Relaxed structures from a DFT study of Si on As's site at the As core of the 90° Shockley partial in GaAs (F-43m)

They can include metastable forms and reference structures, such as a clean host or a free molecule. Learned potentials proposed many of the starting structures, and made any amorphous part.

The defect in the dipole's cell (As287Ga288Si, charge -2, net moment 1 μB), relaxed in r2SCAN:
576
Lattice="19.6274 -19.6999 0.0151 21.968 19.6999 -0.0305 0 0 16.0337" pbc="T T T"
Ga 22.718 -15.994 0.009
As 22.623 -13.537 0.008
Ga 17.997 -12.71 0.01
As 10.98 -10.251 0.018
As 17.969 -10.249 0.009
As 24.88 -10.231 0.002
Ga 20.289 -9.432 0.008
As 20.327 -6.974 0.01
As 27.207 -6.981 0.004
Ga 29.514 -6.183 0.018
Ga 8.594 -6.115 0.016
Ga 15.703 -6.139 0.003
Ga 22.646 -6.147 0.009
As 8.501 -3.658 0.017
As 15.831 -3.683 -0.001
As 22.772 -3.69 0.011
As 29.568 -3.733 0.01
Ga 3.808 -2.864 0.012
Ga 18.193 -2.868 0.008
Ga 25.099 -2.859 0.006
As 18.534 -0.425 0.009
Ga 1.105 0.416 0.018
Ga 20.861 0.416 0
As 35.442 2.822 -0.008
As 21.147 2.867 0.004
As 14.358 3.001 -0.006
Ga 23.484 3.699 0.003
Ga 37.745 3.706 -0.017
Ga 16.642 3.75 0.005
As 30.6 6.107 0.019
As 16.711 6.184 0.007
As 23.587 6.158 0.002
Ga 19.005 6.99 0.001
Ga 25.92 6.968 0.005
Ga 32.937 6.955 -0.008
As 12.132 9.415 -0.01
As 19.024 9.436 0.001
As 25.949 9.433 -0.002
Ga 14.434 10.196 0.017
Ga 21.321 10.264 -0.006
Ga 28.274 10.259 0.007
As 14.41 12.625 0.046
As 21.28 12.719 -0.014
As 28.246 12.726 -0.009
Ga 16.687 13.464 -0.019
Ga 23.582 13.544 -0.015
As 23.473 15.999 -0.026
As 3.448 -0.413 0.077
Ga 7.907 0.4 0.058
Ga 30.596 3.616 0.056
Ga 31.892 -3.019 0.171
Ga 13.882 0.62 0.275
As 32.462 -0.626 0.625
Ga 11.64 0.612 1.306
As 34.728 -0.624 1.727
Ga 12.176 -6.049 1.943
As 12.239 -3.566 1.853
As 10.967 2.934 1.897
Ga 8.703 7.019 1.948
As 16.978 -16.818 2.007
Ga 19.28 -15.986 2.014
As 19.169 -13.532 2.012
As 26.045 -13.502 1.99
Ga 14.466 -12.746 2.012
Ga 21.475 -12.711 2.01
As 14.466 -10.261 2.008
As 21.442 -10.256 2.009
As 28.306 -10.251 1.992
Ga 30.614 -9.491 2.005
Ga 9.816 -9.39 2.027
Ga 16.8 -9.432 2.015
Ga 23.745 -9.424 2.01
As 30.603 -7.067 2.016
As 16.841 -6.964 2.021
As 23.778 -6.973 2.011
As 9.827 -6.896 2.015
Ga 19.18 -6.151 2.016
Ga 26.086 -6.155 2.007
As 5.023 -3.668 2.024
As 19.309 -3.691 2.023
As 26.191 -3.703 2.011
Ga 35.117 -3.04 1.987
Ga 21.652 -2.857 2.012
Ga 28.509 -2.907 2.028
Ga 14.683 -2.808 1.981
As 28.821 -0.453 1.981
As 21.98 -0.411 2.001
Ga 17.497 0.409 2.036
Ga 24.349 0.415 1.962
Ga 39.276 0.427 1.968
As 4.236 2.874 1.998
As 17.718 2.866 2.008
As 24.646 2.867 1.997
Ga 34.144 3.567 1.995
Ga 20.024 3.695 2.009
Ga 27.029 3.651 2.007
Ga 6.49 3.758 1.961
Ga 13.211 3.822 1.972
As 27.093 6.129 2.002
As 34.101 6.074 1.988
As 13.27 6.24 2.004
As 20.13 6.151 2.005
Ga 29.44 6.938 2.035
Ga 15.576 6.984 2.012
Ga 22.441 6.982 2.005
As 15.582 9.417 2.024
As 22.473 9.442 2
As 29.463 9.43 2.01
Ga 17.871 10.24 2.006
Ga 24.789 10.269 2
As 17.831 12.686 2
As 24.76 12.731 1.993
Ga 20.114 13.523 1.992
Ga 27.078 13.57 1.998
As 20.005 15.975 1.977
Ga 22.282 16.816 1.977
As 21.963 19.273 1.983
Ga 32.901 -6.32 2.089
Ga 7.343 -2.789 2.063
As 15.206 -0.399 2.062
Ga 4.647 0.425 2.064
As 31.712 2.777 2.104
As 32.88 -3.906 2.181
As 7.031 -0.336 2.203
Ga 31.123 0.375 2.377
As 11.752 -0.36 3.634
Ga 11.189 -2.749 3.913
As 38.082 -0.43 3.909
Ga 35.688 0.401 3.864
Ga 9.856 3.807 3.926
As 9.846 6.237 3.944
As 20.438 -16.822 4.016
Ga 22.729 -15.991 4.021
As 15.672 -13.547 4.012
As 22.62 -13.54 4.015
Ga 17.994 -12.72 4.014
Ga 24.911 -12.712 4.009
As 10.98 -10.264 4.023
As 17.971 -10.26 4.013
As 24.871 -10.266 4.011
Ga 27.166 -9.458 4.002
Ga 13.301 -9.389 4.003
Ga 20.29 -9.439 4.013
As 20.331 -6.982 4.014
As 27.168 -7.025 4.013
As 13.321 -6.899 3.983
Ga 29.472 -6.277 4.019
Ga 15.678 -6.109 4.022
Ga 22.647 -6.148 4.013
Ga 8.672 -6 4.025
As 29.492 -3.864 4.031
As 36.236 -3.77 4.022
As 22.772 -3.695 4.012
As 15.775 -3.643 4.032
As 8.698 -3.492 4.03
Ga 3.782 -2.876 4.016
Ga 18.16 -2.851 4.022
Ga 25.095 -2.867 4.016
As 3.444 -0.421 4.017
As 25.385 -0.42 3.999
Ga 1.126 0.422 3.995
Ga 14.05 0.396 4.049
Ga 20.866 0.415 4.029
Ga 27.725 0.361 4.016
As 28.156 2.815 4.037
As 35.406 2.849 3.985
As 14.285 2.869 3.959
As 21.158 2.868 4.009
As 7.572 3.001 3.99
Ga 16.582 3.681 4.005
Ga 23.497 3.694 4.005
Ga 37.74 3.691 3.973
As 16.683 6.135 4.013
As 23.6 6.16 4.004
Ga 32.936 6.937 4.003
Ga 12.137 7.024 4.005
Ga 18.984 6.958 4.008
Ga 25.933 6.98 4.003
As 12.129 9.449 4.01
As 19.012 9.411 4.005
As 25.971 9.454 3.999
Ga 14.44 10.199 4.037
Ga 21.31 10.248 4.004
Ga 28.301 10.3 4.006
As 21.271 12.704 3.997
As 28.305 12.786 3.996
Ga 16.685 13.483 4.012
Ga 23.571 13.531 3.994
As 23.455 15.986 3.984
Ga 18.848 16.817 3.974
As 18.515 -0.408 4.08
Ga 30.573 3.588 4.117
As 30.597 6.086 4.063
As 14.42 12.624 4.071
Ga 31.746 -3.03 4.171
Ga 8.07 0.612 4.29
As 31.337 -0.663 4.577
Ga 10.308 0.603 5.328
As 28.92 -0.53 5.931
As 34.828 -0.478 5.937
Ga 39.246 0.415 5.928
As 10.94 2.926 5.907
As 16.953 -16.826 6.013
Ga 19.264 -15.998 6.018
As 19.159 -13.541 6.021
As 26.045 -13.499 6.027
Ga 14.498 -12.71 6.016
Ga 21.467 -12.72 6.021
As 21.433 -10.264 6.02
As 28.311 -10.252 6.005
As 14.48 -10.239 6.004
Ga 30.612 -9.467 6.03
Ga 9.815 -9.395 6.027
Ga 16.811 -9.426 6.015
Ga 23.736 -9.433 6.013
As 16.852 -6.966 6.011
As 23.763 -6.984 6.02
As 30.604 -7.041 6.038
As 9.826 -6.901 6.026
Ga 19.186 -6.153 6.016
Ga 26.07 -6.174 6.019
Ga 12.172 -6.052 6.007
As 4.999 -3.699 6.012
As 19.314 -3.699 6.012
As 26.156 -3.732 6.028
As 12.226 -3.565 6.005
Ga 21.653 -2.866 6.015
Ga 28.447 -2.909 6.008
Ga 35.079 -2.942 6.014
Ga 7.304 -2.81 6.013
As 21.976 -0.42 6.021
Ga 24.301 0.424 6.01
As 4.233 2.879 6.013
As 17.697 2.861 6.015
As 24.627 2.874 6.017
Ga 13.232 3.715 5.972
Ga 20.018 3.682 6.009
Ga 26.993 3.687 6.019
Ga 34.213 3.668 6.03
Ga 6.497 3.761 6.019
As 20.126 6.142 6.011
As 34.147 6.139 6.006
As 13.257 6.164 5.992
As 27.079 6.155 6.016
Ga 8.71 7.011 5.965
Ga 15.557 6.958 6.018
Ga 22.44 6.97 6.008
Ga 29.423 6.965 6.04
As 15.576 9.398 6.036
As 22.471 9.43 6.006
As 29.456 9.447 6.016
Ga 17.869 10.221 6.01
Ga 24.786 10.254 6.003
As 17.838 12.665 6.005
As 24.751 12.714 5.996
Ga 20.114 13.528 5.998
Ga 27.066 13.546 5.994
As 20.005 15.986 5.985
Ga 22.285 16.825 5.987
As 21.976 19.286 5.965
Ga 32.901 -6.274 6.088
Ga 14.638 -2.781 6.059
As 6.75 -0.399 6.094
Ga 4.471 0.416 6.054
Ga 17.319 0.416 6.076
As 31.894 2.79 6.131
As 32.866 -3.848 6.155
As 14.925 -0.331 6.2
Ga 32.563 0.392 6.378
As 10.198 -0.385 7.637
Ga 10.813 -2.773 7.913
Ga 27.776 0.379 7.917
Ga 35.941 0.387 7.9
Ga 9.872 3.775 7.927
As 20.428 -16.825 8.025
Ga 22.719 -15.995 8.026
As 15.675 -13.533 8.025
As 22.623 -13.537 8.024
Ga 17.995 -12.712 8.027
Ga 24.905 -12.674 8.018
As 10.976 -10.257 8.034
As 17.966 -10.251 8.025
As 24.879 -10.232 8.019
Ga 13.308 -9.419 8.013
Ga 20.286 -9.435 8.024
Ga 27.184 -9.427 8.008
As 20.32 -6.978 8.027
As 27.204 -6.984 8.021
As 13.351 -6.944 7.99
Ga 22.637 -6.152 8.025
Ga 29.508 -6.182 8.038
Ga 8.594 -6.115 8.032
Ga 15.7 -6.141 8.018
As 36.228 -3.796 8.001
As 8.502 -3.658 8.032
As 15.828 -3.685 8.014
As 22.753 -3.698 8.027
As 29.553 -3.736 8.033
Ga 3.809 -2.864 8.028
Ga 18.189 -2.871 8.021
Ga 25.071 -2.861 8.021
As 18.526 -0.427 8.021
As 25.4 -0.42 8.005
As 38.238 -0.438 7.973
Ga 1.108 0.416 8.036
Ga 20.849 0.416 8.008
As 28.159 2.832 8.009
As 35.437 2.824 8.018
As 7.629 2.882 7.999
As 21.145 2.866 8.019
As 14.359 3 8.01
Ga 16.644 3.747 8.02
Ga 23.482 3.697 8.019
Ga 37.743 3.706 8.001
As 30.594 6.089 8.034
As 9.841 6.208 7.963
As 16.713 6.182 8.023
As 23.586 6.156 8.018
Ga 32.928 6.948 8.011
Ga 12.139 6.985 7.993
Ga 19.008 6.987 8.016
Ga 25.918 6.971 8.022
As 12.133 9.414 8.003
As 19.025 9.434 8.017
As 25.948 9.435 8.015
Ga 14.431 10.209 8.039
Ga 21.322 10.262 8.009
Ga 28.274 10.259 8.022
As 21.281 12.717 8.003
As 28.246 12.725 8.007
Ga 16.685 13.466 8.003
Ga 23.583 13.542 8.001
As 23.474 15.998 7.991
Ga 18.846 16.796 7.995
As 3.45 -0.414 8.093
Ga 7.908 0.4 8.074
Ga 30.569 3.59 8.09
As 14.403 12.643 8.079
Ga 31.863 -3 8.219
Ga 13.885 0.618 8.289
As 32.379 -0.603 8.7
Ga 11.642 0.611 9.321
As 34.69 -0.617 9.741
As 12.238 -3.567 9.869
As 10.968 2.933 9.913
As 16.979 -16.817 10.024
Ga 19.28 -15.986 10.03
As 19.168 -13.533 10.028
As 26.045 -13.504 10.006
Ga 14.462 -12.747 10.03
Ga 21.473 -12.713 10.027
As 14.463 -10.262 10.025
As 21.439 -10.259 10.025
As 28.306 -10.255 10.007
Ga 30.616 -9.5 10.018
Ga 9.815 -9.39 10.042
Ga 16.797 -9.434 10.032
Ga 23.741 -9.428 10.026
As 30.604 -7.079 10.025
As 16.836 -6.966 10.038
As 23.769 -6.979 10.026
As 9.827 -6.896 10.031
Ga 19.174 -6.154 10.033
Ga 26.076 -6.164 10.023
Ga 12.176 -6.049 9.959
As 5.025 -3.668 10.04
As 19.297 -3.696 10.041
As 26.167 -3.713 10.021
Ga 35.081 -3.034 10.011
Ga 21.635 -2.862 10.03
Ga 28.476 -2.912 10.042
Ga 14.683 -2.809 9.999
As 28.771 -0.463 9.962
As 21.923 -0.412 10.032
Ga 24.265 0.423 9.997
Ga 39.285 0.429 9.989
As 4.236 2.873 10.015
As 17.718 2.864 10.024
As 24.631 2.869 10.022
Ga 34.126 3.567 10.016
Ga 20.024 3.692 10.027
Ga 27.015 3.664 10.029
Ga 6.49 3.756 9.977
Ga 13.212 3.821 9.988
As 20.131 6.149 10.022
As 27.086 6.139 10.025
As 34.097 6.074 10.006
As 13.27 6.239 10.019
Ga 29.438 6.935 10.049
Ga 8.703 7.016 9.963
Ga 15.577 6.983 10.027
Ga 22.441 6.982 10.022
As 15.583 9.416 10.038
As 22.474 9.442 10.017
As 29.462 9.428 10.025
Ga 17.872 10.239 10.022
Ga 24.789 10.27 10.017
As 17.833 12.685 10.018
As 24.761 12.732 10.009
Ga 20.116 13.521 10.009
Ga 27.079 13.57 10.014
As 20.008 15.974 9.996
Ga 22.285 16.815 9.994
As 21.969 19.272 10.001
Ga 32.887 -6.284 10.121
Ga 7.345 -2.789 10.079
As 15.206 -0.4 10.08
Ga 4.649 0.425 10.081
Ga 17.498 0.407 10.054
As 31.702 2.76 10.125
As 32.834 -3.866 10.249
As 7.032 -0.336 10.219
Ga 31.045 0.366 10.54
As 11.752 -0.36 11.651
Ga 11.19 -2.748 11.93
As 38.081 -0.429 11.921
Ga 27.66 0.369 11.946
Ga 35.685 0.401 11.872
Ga 9.857 3.805 11.943
As 20.437 -16.824 12.032
Ga 22.728 -15.994 12.037
As 15.672 -13.545 12.028
As 22.617 -13.544 12.032
Ga 17.993 -12.72 12.03
Ga 24.908 -12.719 12.026
As 10.979 -10.261 12.04
As 17.969 -10.26 12.03
As 24.864 -10.275 12.027
Ga 27.159 -9.473 12.017
Ga 13.301 -9.388 12.021
Ga 20.289 -9.44 12.03
As 20.327 -6.984 12.031
As 27.156 -7.045 12.026
As 13.321 -6.898 12
Ga 29.464 -6.32 12.027
Ga 22.642 -6.152 12.029
Ga 15.678 -6.109 12.04
Ga 8.672 -6 12.042
As 29.471 -3.92 12.017
As 36.232 -3.766 12.031
As 22.76 -3.699 12.028
As 8.698 -3.491 12.047
Ga 3.785 -2.877 12.033
Ga 18.157 -2.852 12.044
Ga 25.079 -2.873 12.023
As 3.447 -0.421 12.034
As 25.34 -0.422 12.007
Ga 1.13 0.421 12.012
As 28.158 2.813 12.047
As 14.284 2.87 11.976
As 21.153 2.869 12.031
As 35.406 2.851 11.998
As 7.572 3 12.007
Ga 16.582 3.679 12.022
Ga 23.49 3.7 12.025
Ga 37.738 3.693 11.988
As 16.684 6.133 12.028
As 9.846 6.236 11.96
As 23.597 6.164 12.024
Ga 32.935 6.942 12.019
Ga 12.137 7.021 12.021
Ga 18.984 6.957 12.024
Ga 25.93 6.987 12.024
As 12.129 9.446 12.027
As 19.013 9.409 12.021
As 25.97 9.459 12.019
Ga 14.44 10.198 12.048
Ga 21.31 10.247 12.021
Ga 28.302 10.3 12.021
As 21.273 12.703 12.013
As 28.306 12.787 12.012
Ga 16.684 13.487 12.026
Ga 23.573 13.531 12.011
As 23.458 15.986 12
Ga 18.845 16.818 11.987
As 15.773 -3.643 12.052
As 18.502 -0.408 12.108
Ga 14.051 0.396 12.067
Ga 20.846 0.418 12.066
Ga 30.59 3.596 12.138
As 30.595 6.092 12.079
As 14.421 12.622 12.081
Ga 31.657 -2.941 12.236
Ga 8.07 0.612 12.307
Si 31.125 -0.639 12.765
Ga 10.308 0.602 13.346
As 28.901 -0.613 13.798
As 34.798 -0.475 13.929
Ga 39.247 0.416 13.937
As 10.939 2.925 13.924
As 16.953 -16.826 14.027
Ga 19.264 -15.998 14.034
As 19.158 -13.541 14.037
As 26.044 -13.501 14.044
Ga 14.503 -12.702 14.032
Ga 21.466 -12.722 14.038
As 21.431 -10.266 14.037
As 28.309 -10.256 14.021
As 14.484 -10.232 14.021
Ga 30.611 -9.474 14.048
Ga 9.816 -9.393 14.044
Ga 16.815 -9.423 14.033
Ga 23.733 -9.438 14.03
As 16.854 -6.963 14.029
As 23.758 -6.991 14.035
As 9.826 -6.9 14.044
Ga 19.189 -6.151 14.035
Ga 26.065 -6.192 14.032
Ga 12.172 -6.051 14.025
As 26.136 -3.751 14.035
As 5 -3.699 14.029
As 19.318 -3.697 14.033
As 12.225 -3.564 14.024
Ga 28.437 -3.003 13.994
Ga 21.658 -2.864 14.037
Ga 35.067 -2.938 14.017
Ga 7.305 -2.81 14.03
As 21.986 -0.418 14.048
Ga 24.314 0.427 14.036
As 4.232 2.879 14.03
As 17.695 2.862 14.035
As 24.627 2.877 14.034
Ga 13.231 3.716 13.99
Ga 20.015 3.684 14.031
Ga 26.994 3.685 14.022
Ga 34.222 3.682 14.043
Ga 6.496 3.759 14.037
As 20.124 6.144 14.03
As 13.256 6.164 14.01
As 27.081 6.154 14.032
As 34.155 6.151 14.02
Ga 8.709 7.008 13.982
Ga 15.557 6.954 14.032
Ga 22.438 6.973 14.027
As 15.577 9.393 14.047
As 22.47 9.433 14.024
As 29.456 9.451 14.034
Ga 17.869 10.22 14.024
Ga 24.785 10.256 14.023
As 17.839 12.665 14.017
As 24.751 12.716 14.015
Ga 20.115 13.528 14.013
Ga 27.066 13.547 14.011
As 20.007 15.986 13.995
Ga 22.286 16.826 14.001
As 21.977 19.286 13.979
As 30.605 -7.05 14.053
Ga 32.902 -6.283 14.095
As 32.859 -3.863 14.139
Ga 14.637 -2.781 14.078
As 6.75 -0.4 14.112
Ga 4.471 0.416 14.072
Ga 17.314 0.418 14.102
Ga 29.424 6.971 14.055
As 14.921 -0.331 14.222
As 31.916 2.809 14.151
Ga 32.514 0.376 14.369
As 10.197 -0.385 15.655
Ga 10.812 -2.773 15.931
Ga 27.923 0.383 15.919
Ga 35.934 0.381 15.89
Ga 9.871 3.775 15.944
As 20.427 -16.825 16.041
As 15.678 -13.532 16.04
Ga 24.905 -12.674 16.035
Ga 13.312 -9.415 16.03
Ga 27.185 -9.426 16.025
As 13.353 -6.941 16.007
As 36.233 -3.797 15.999
As 25.511 -0.419 15.982
As 38.235 -0.438 15.979
As 28.193 2.839 16.003
As 7.628 2.881 16.017
As 9.84 6.208 15.981
Ga 12.138 6.986 16.012
Ga 18.85 16.797 16.002
